Relaxed structures: I4/mmm La2BiO2(101) on R-3m RbLaO2(10-14)

4 cells of La2BiO2(101) on 4 of RbLaO2(10-14), with [11-1] along [1-210]; the film is strained by +0.4% and −3.2% in the plane and +1.9% along its normal. The learned potential PET-MAD placed the film on the substrate, for up to three pairs of terminations. DFT then relaxed up to 6 Å on each side of the interface, with the rest of the substrate held and the rest of the film rigid, and the same atoms of each slab alone.

The interface (12 Bi, 52 La, 80 O and 28 Rb atoms), relaxed in r2SCAN+rVV10:
172
Lattice="-7.4447 0 0 -3.7224 -15.5688 0 0 0 43.2" pbc="T T F"
Rb -7.441 -10.666 6.982
Rb -3.719 -10.666 6.982
Rb -7.441 -2.881 6.982
Rb -3.719 -2.881 6.982
O -9.307 -8.293 7.184
O -5.585 -8.293 7.184
O -5.585 -0.509 7.184
O -1.862 -0.509 7.184
La -7.446 -14.626 7.299
La -3.724 -14.626 7.299
La -7.446 -6.841 7.299
La -3.724 -6.841 7.299
O -9.306 -12.958 7.482
O -5.584 -12.958 7.482
O -5.584 -5.174 7.482
O -1.861 -5.174 7.482
O -7.442 -14.351 9.624
O -3.72 -14.351 9.624
O -7.442 -6.566 9.624
O -3.72 -6.566 9.624
La -9.309 -12.728 9.85
La -5.586 -12.728 9.85
La -5.586 -4.944 9.85
La -1.864 -4.944 9.85
Rb -9.303 -8.913 9.918
Rb -5.58 -8.913 9.918
Rb -5.58 -1.128 9.918
Rb -1.858 -1.128 9.918
O -7.444 -11.172 10.129
O -3.722 -11.172 10.129
O -7.444 -3.388 10.129
O -3.722 -3.388 10.129
O -9.306 -12.599 12.341
O -5.583 -12.599 12.341
O -5.583 -4.814 12.341
O -1.861 -4.814 12.341
Rb -7.445 -14.904 12.579
Rb -3.722 -14.904 12.579
La -7.445 -11.012 12.579
La -3.722 -11.012 12.579
Rb -7.445 -7.12 12.579
Rb -3.722 -7.12 12.579
La -7.445 -3.228 12.579
La -3.722 -3.228 12.579
O -9.306 -9.425 12.817
O -5.583 -9.425 12.817
O -5.583 -1.641 12.817
O -1.861 -1.641 12.817
O -7.445 -10.819 15.029
O -3.722 -10.819 15.029
O -7.445 -3.034 15.029
O -3.722 -3.034 15.029
Rb -9.306 -13.124 15.267
Rb -5.583 -13.124 15.267
La -9.306 -9.232 15.267
La -5.583 -9.232 15.267
Rb -5.583 -5.34 15.267
Rb -1.861 -5.34 15.267
La -5.583 -1.448 15.267
La -1.861 -1.448 15.267
O -7.445 -15.43 15.505
O -3.722 -15.43 15.505
O -7.445 -7.645 15.505
O -3.722 -7.645 15.505
O -9.306 -9.039 17.716
O -5.583 -9.039 17.716
O -5.583 -1.255 17.716
O -1.861 -1.255 17.716
La -7.445 -15.236 17.954
La -3.722 -15.236 17.954
Rb -7.445 -11.344 17.954
Rb -3.722 -11.344 17.954
La -7.445 -7.452 17.954
La -3.722 -7.452 17.954
Rb -7.445 -3.56 17.954
Rb -3.722 -3.56 17.954
O -9.306 -13.65 18.192
O -5.583 -13.65 18.192
O -5.583 -5.865 18.192
O -1.861 -5.865 18.192
O -7.461 -15.051 20.392
O -3.787 -15.066 20.41
O -3.68 -7.264 20.401
O -7.405 -7.243 20.399
La -5.648 -13.457 20.631
Rb -5.613 -9.604 20.588
La -5.491 -5.697 20.645
La -9.37 -13.477 20.672
Rb -9.422 -9.579 20.686
La -1.836 -5.701 20.678
Rb -5.461 -1.771 20.675
Rb -1.878 -1.758 20.708
O -3.79 -11.872 20.92
O -7.568 -11.829 20.924
O -7.381 -4.082 20.895
O -3.607 -4.116 21.042
O -9.46 -13.273 23.017
O -5.736 -13.257 23.012
O -5.49 -5.49 23.038
Rb -7.537 -7.837 23.174
O -1.726 -5.53 23.167
La -7.262 -3.931 23.187
La -7.56 -11.656 23.292
O -5.756 -10.202 23.253
Rb -7.373 -0.018 23.273
La -3.943 -11.757 23.371
O -5.39 -2.414 23.441
La -3.58 -3.98 23.545
Rb -7.231 -15.484 23.64
Rb -4.01 -7.883 23.609
O -1.646 -2.4 23.75
O -9.572 -10.239 23.937
La -1.118 -2.303 26.039
Bi -5.312 -1.646 26.035
O -3.947 -11.996 26.097
O -2.474 -4.194 26.061
O -1.372 -0.041 26.128
O -3.062 -7.95 26.206
Bi -6.022 -5.147 26.193
La -9.834 -10.189 26.268
Bi -6.792 -8.996 26.267
Bi -7.832 -12.957 26.389
La -1.623 -6.269 26.408
La -10.828 -14.166 26.615
La -6.487 -15.391 28.032
La -5.375 -11.504 27.992
La -4.471 -7.651 28.061
La -3.675 -3.757 28.073
O -2.068 -2.071 28.271
O -4.754 -13.774 28.401
O -3.756 -9.867 28.354
O -2.851 -5.958 28.376
Bi -7.622 -8.806 29.232
Bi -6.738 -4.899 29.22
Bi -5.809 -1.016 29.224
Bi -8.578 -12.681 29.304
O -5.79 -15.566 30.346
O -4.831 -11.675 30.359
O -3.877 -7.779 30.386
O -2.974 -3.893 30.368
La -1.371 -2.208 30.54
La -4.15 -13.913 30.637
La -3.203 -10.015 30.607
La -2.257 -6.112 30.635
La -7.506 -15.143 31.841
La -6.575 -11.251 31.841
La -5.645 -7.359 31.841
La -4.714 -3.466 31.841
O -5.887 -13.468 32.267
O -4.956 -9.576 32.267
O -4.026 -5.684 32.267
O -3.095 -1.792 32.267
Bi -9.704 -12.391 33.589
Bi -8.774 -8.499 33.589
Bi -7.843 -4.607 33.589
Bi -6.913 -0.715 33.589
O -6.91 -15.274 34.216
O -5.98 -11.382 34.216
O -5.049 -7.489 34.216
O -4.118 -3.597 34.216
La -5.313 -13.603 34.49
La -4.382 -9.711 34.49
La -3.452 -5.819 34.49
La -2.521 -1.926 34.49
La -8.448 -14.896 35.779
La -7.518 -11.004 35.779
La -6.587 -7.112 35.779
La -5.656 -3.22 35.779
O -6.97 -13.188 36.201
O -6.039 -9.296 36.201
O -5.109 -5.403 36.201
O -4.178 -1.511 36.201

The strained slab of I4/mmm La2BiO2(101) alone (12 Bi, 24 La and 24 O atoms), relaxed in r2SCAN+rVV10:
60
Lattice="-7.4447 0 0 -3.7224 -15.5688 0 0 0 24" pbc="T T F"
Bi -7.749 -12.474 6.746
Bi -6.977 -9.477 6.754
Bi -6.035 -5.2 7.02
Bi -5.018 -1.172 7.002
La -2.776 -10.165 7.123
O -3.207 -7.959 7.075
O -2.15 -4.152 7.131
O -4.042 -11.986 7.182
O -1.164 -0.183 7.163
La -1.653 -6.352 7.326
La -0.686 -2.415 7.286
La -10.802 -14.101 7.42
La -6.427 -15.364 8.838
La -4.683 -7.638 8.849
La -3.673 -3.73 8.811
La -5.5 -11.552 8.953
O -3.89 -9.858 9.193
O -2.98 -6.005 9.206
O -2.003 -2.061 9.193
O -4.752 -13.773 9.276
Bi -6.808 -4.88 9.978
Bi -5.85 -1.081 9.972
Bi -8.648 -12.715 10.133
Bi -7.74 -8.81 10.124
O -4.011 -7.773 11.19
O -3.074 -3.885 11.192
O -2.124 -0.003 11.21
O -4.864 -11.691 11.26
La -3.264 -10 11.445
La -2.375 -6.133 11.424
La -1.449 -2.224 11.419
La -4.186 -13.914 11.503
La -7.58 -15.15 12.688
La -6.65 -11.258 12.688
La -5.719 -7.365 12.688
La -4.788 -3.473 12.688
O -5.961 -13.475 13.114
O -5.03 -9.583 13.114
O -4.1 -5.691 13.114
O -3.169 -1.798 13.114
Bi -9.779 -12.398 14.436
Bi -8.848 -8.506 14.436
Bi -7.917 -4.614 14.436
Bi -6.987 -0.722 14.436
O -6.984 -15.281 15.063
O -6.054 -11.389 15.063
O -5.123 -7.496 15.063
O -4.193 -3.604 15.063
La -5.387 -13.61 15.337
La -4.456 -9.718 15.337
La -3.526 -5.825 15.337
La -2.595 -1.933 15.337
La -8.522 -14.903 16.626
La -7.592 -11.011 16.626
La -6.661 -7.119 16.626
La -5.731 -3.227 16.626
O -7.044 -13.195 17.048
O -6.113 -9.303 17.048
O -5.183 -5.41 17.048
O -4.252 -1.518 17.048

The interface (12 Bi, 52 La, 80 O and 28 Rb atoms), relaxed in r2SCAN+rVV10:
172
Lattice="-7.4447 0 0 -3.7224 -15.5688 0 0 0 43.2" pbc="T T F"
Rb -7.441 -10.666 7.187
Rb -3.719 -10.666 7.187
Rb -7.441 -2.881 7.187
Rb -3.719 -2.881 7.187
O -9.307 -8.293 7.389
O -5.585 -8.293 7.389
O -5.585 -0.509 7.389
O -1.862 -0.509 7.389
La -7.446 -14.626 7.504
La -3.724 -14.626 7.504
La -7.446 -6.841 7.504
La -3.724 -6.841 7.504
O -9.306 -12.958 7.687
O -5.584 -12.958 7.687
O -5.584 -5.174 7.687
O -1.861 -5.174 7.687
O -7.442 -14.351 9.829
O -3.72 -14.351 9.829
O -7.442 -6.566 9.829
O -3.72 -6.566 9.829
La -9.309 -12.728 10.055
La -5.586 -12.728 10.055
Rb -9.303 -8.913 10.123
Rb -5.58 -8.913 10.123
La -5.586 -4.944 10.055
La -1.864 -4.944 10.055
Rb -5.58 -1.128 10.123
Rb -1.858 -1.128 10.123
O -7.444 -11.172 10.334
O -3.722 -11.172 10.334
O -7.444 -3.388 10.334
O -3.722 -3.388 10.334
O -9.306 -12.599 12.546
O -5.583 -12.599 12.546
O -5.583 -4.814 12.546
O -1.861 -4.814 12.546
Rb -7.445 -14.904 12.784
Rb -3.722 -14.904 12.784
La -7.445 -11.012 12.784
La -3.722 -11.012 12.784
Rb -7.445 -7.12 12.784
Rb -3.722 -7.12 12.784
La -7.445 -3.228 12.784
La -3.722 -3.228 12.784
O -9.306 -9.425 13.022
O -5.583 -9.425 13.022
O -5.583 -1.641 13.022
O -1.861 -1.641 13.022
O -7.445 -10.819 15.234
O -3.722 -10.819 15.234
O -7.445 -3.034 15.234
O -3.722 -3.034 15.234
Rb -9.306 -13.124 15.472
Rb -5.583 -13.124 15.472
La -9.306 -9.232 15.472
La -5.583 -9.232 15.472
Rb -5.583 -5.34 15.472
Rb -1.861 -5.34 15.472
La -5.583 -1.448 15.472
La -1.861 -1.448 15.472
O -7.445 -15.43 15.71
O -3.722 -15.43 15.71
O -7.445 -7.645 15.71
O -3.722 -7.645 15.71
O -9.306 -9.039 17.922
O -5.583 -9.039 17.922
O -5.583 -1.255 17.922
O -1.861 -1.255 17.922
La -7.445 -15.236 18.16
La -3.722 -15.236 18.16
Rb -7.445 -11.344 18.16
Rb -3.722 -11.344 18.16
La -7.445 -7.452 18.16
La -3.722 -7.452 18.16
Rb -7.445 -3.56 18.16
Rb -3.722 -3.56 18.16
O -9.306 -13.65 18.398
O -5.583 -13.65 18.398
O -5.583 -5.865 18.398
O -1.861 -5.865 18.398
O -7.39 -15.031 20.595
O -3.697 -15.026 20.636
O -7.471 -7.254 20.621
O -3.776 -7.263 20.617
Rb -5.667 -1.811 20.745
La -9.235 -13.46 20.838
Rb -9.238 -9.545 20.816
La -5.644 -5.676 20.841
La -5.544 -13.498 20.865
Rb -5.566 -9.534 20.88
La -1.926 -5.683 20.872
Rb -1.881 -1.77 20.87
O -3.777 -4.057 21.043
O -7.304 -11.893 21.107
O -3.699 -11.891 21.142
O -7.569 -4.063 21.162
O -9.174 -13.212 23.201
O -5.68 -5.425 23.219
O -2.029 -5.435 23.276
Rb -3.645 -7.795 23.441
O -5.812 -2.368 23.401
Rb -3.884 -0.031 23.41
La -3.532 -11.699 23.453
La -7.552 -3.892 23.52
La -3.934 -3.811 23.457
La -7.344 -11.568 23.562
O -9.22 -10.174 23.556
O -5.487 -13.311 23.677
Rb -7.378 -0.065 23.741
O -5.315 -10.075 23.833
Rb -7.369 -7.689 23.818
O -2.01 -2.357 24.13
O -6.713 -11.513 25.916
O -7.176 -15.425 26.008
O -5.413 -7.569 25.98
O -4.25 -3.833 25.961
La -5.023 -9.816 26.226
La -5.79 -13.656 26.264
La -2.689 -2.054 26.408
La -3.781 -6.001 26.546
La -8.839 -15.034 27.711
La -5.983 -3.313 27.715
La -8.129 -11.104 27.754
La -7.05 -7.17 27.774
O -6.507 -9.417 27.925
O -7.342 -13.312 27.969
O -5.384 -5.54 28.026
O -4.442 -1.672 27.981
Bi -3.701 -12.345 28.644
Bi -2.744 -8.454 28.714
Bi -0.758 -0.543 28.729
Bi -1.678 -4.468 28.786
O -8.276 -15.146 29.934
O -7.393 -11.245 29.932
O -6.421 -7.359 29.944
O -5.465 -3.464 29.939
La -6.698 -13.46 30.326
La -5.786 -9.588 30.317
La -4.804 -5.683 30.405
La -3.876 -1.787 30.368
La -10.051 -14.715 31.568
La -9.121 -10.822 31.568
La -8.19 -6.93 31.568
La -7.26 -3.038 31.568
O -8.444 -13.04 31.833
O -7.514 -9.148 31.833
O -6.583 -5.255 31.833
O -5.652 -1.363 31.833
Bi -4.714 -11.981 33.095
Bi -3.783 -8.088 33.095
Bi -2.853 -4.196 33.095
Bi -1.922 -0.304 33.095
O -9.46 -14.857 33.83
O -8.529 -10.964 33.83
O -7.599 -7.072 33.83
O -6.668 -3.18 33.83
La -7.819 -13.204 34.161
La -6.889 -9.312 34.161
La -5.958 -5.419 34.161
La -5.028 -1.527 34.161
La -10.75 -14.515 35.748
La -9.819 -10.622 35.748
La -8.888 -6.73 35.748
La -7.958 -2.838 35.748
O -9.273 -12.81 35.922
O -8.342 -8.918 35.922
O -7.412 -5.026 35.922
O -6.481 -1.134 35.922
Bi -5.483 -11.803 36.032
Bi -4.553 -7.911 36.032
Bi -3.622 -4.019 36.032
Bi -2.692 -0.127 36.032

The strained slab of I4/mmm La2BiO2(101) alone (12 Bi, 24 La and 24 O atoms), relaxed in r2SCAN+rVV10:
60
Lattice="-7.4447 0 0 -3.7224 -15.5688 0 0 0 24" pbc="T T F"
O -7.197 -15.422 7.027
O -6.274 -11.529 7.025
O -5.346 -7.637 7.024
O -4.407 -3.745 7.027
La -5.724 -13.714 7.428
La -4.799 -9.822 7.428
La -3.868 -5.932 7.427
La -2.929 -2.04 7.432
La -8.891 -15 8.712
La -7.966 -11.111 8.712
La -7.037 -7.214 8.711
La -6.102 -3.321 8.711
O -7.3 -13.329 8.981
O -6.375 -9.436 8.979
O -5.444 -5.542 8.978
O -4.51 -1.651 8.981
Bi -3.613 -12.302 9.726
Bi -2.685 -8.397 9.729
Bi -1.754 -4.519 9.732
Bi -0.819 -0.635 9.734
O -8.295 -15.141 10.924
O -7.365 -11.25 10.924
O -6.437 -7.359 10.922
O -5.505 -3.465 10.923
La -6.697 -13.468 11.369
La -5.769 -9.575 11.367
La -4.839 -5.683 11.367
La -3.907 -1.792 11.37
La -10.068 -14.713 12.56
La -9.137 -10.821 12.56
La -8.207 -6.929 12.56
La -7.276 -3.037 12.56
O -8.461 -13.039 12.825
O -7.53 -9.146 12.825
O -6.6 -5.254 12.825
O -5.669 -1.362 12.825
Bi -4.731 -11.979 14.087
Bi -3.8 -8.087 14.087
Bi -2.869 -4.195 14.087
Bi -1.939 -0.303 14.087
O -9.476 -14.855 14.822
O -8.546 -10.963 14.822
O -7.615 -7.071 14.822
O -6.685 -3.179 14.822
La -7.836 -13.202 15.153
La -6.905 -9.31 15.153
La -5.975 -5.418 15.153
La -5.044 -1.526 15.153
La -10.766 -14.513 16.74
La -9.836 -10.621 16.74
La -8.905 -6.729 16.74
La -7.975 -2.837 16.74
O -9.29 -12.809 16.913
O -8.359 -8.917 16.913
O -7.429 -5.025 16.913
O -6.498 -1.133 16.913
Bi -5.5 -11.802 17.023
Bi -4.57 -7.91 17.023
Bi -3.639 -4.018 17.023
Bi -2.708 -0.126 17.023
